Relaxed structures: BaAgSn

Films of BaAgSn with (001) faces were cut to different thicknesses. Each has the bulk's composition, and bare surfaces. The in-plane lattice was held at the bulk's, and all atoms relaxed.

The (001) surface of BaAgSn (P213), 7.3 Å film, relaxed in PBEsol:
12
Lattice="7.2578 0 0 0 7.2578 0 0 0 18.9824" pbc="T T F"
Ba 4.601 0.891 6.704
Sn 5.652 4.204 7.293
Ag 7.223 6.401 7.527
Ag 7.188 1.982 8.181
Ba 2.333 4.207 8.488
Sn 2.034 0.418 8.833
Sn 5.663 3.211 10.15
Ba 5.962 6.679 10.494
Ag 3.56 1.647 10.801
Ag 3.594 4.486 11.456
Sn 2.023 6.683 11.69
Ba 0.972 2.738 12.278

The (001) surface of BaAgSn (P213), 14.5 Å film, relaxed in PBEsol:
24
Lattice="7.2578 0 0 0 7.2578 0 0 0 26.2402" pbc="T T F"
Sn 5.419 4.392 6.84
Ba 4.817 0.881 6.963
Ag 0.111 6.025 7.498
Sn 1.414 0.935 8.331
Ag 6.911 2.997 8.598
Ba 2.669 4.338 8.801
Ag 3.278 0.816 10.259
Ba 6.192 6.159 10.56
Sn 5.281 2.503 10.704
Sn 2.254 6.13 11.808
Ba 1.062 2.654 12.343
Ag 4.139 4.278 12.424
Ag 0.51 6.609 13.816
Ba 4.691 0.975 13.898
Sn 5.883 4.757 14.432
Sn 1.652 1.126 15.537
Ba 2.563 4.728 15.68
Ag 6.907 2.813 15.981
Ba 6.298 6.549 17.439
Ag 3.282 0.632 17.642
Sn 5.043 2.693 17.91
Ag 3.74 4.862 18.742
Ba 1.188 2.748 19.277
Sn 1.79 6.495 19.401
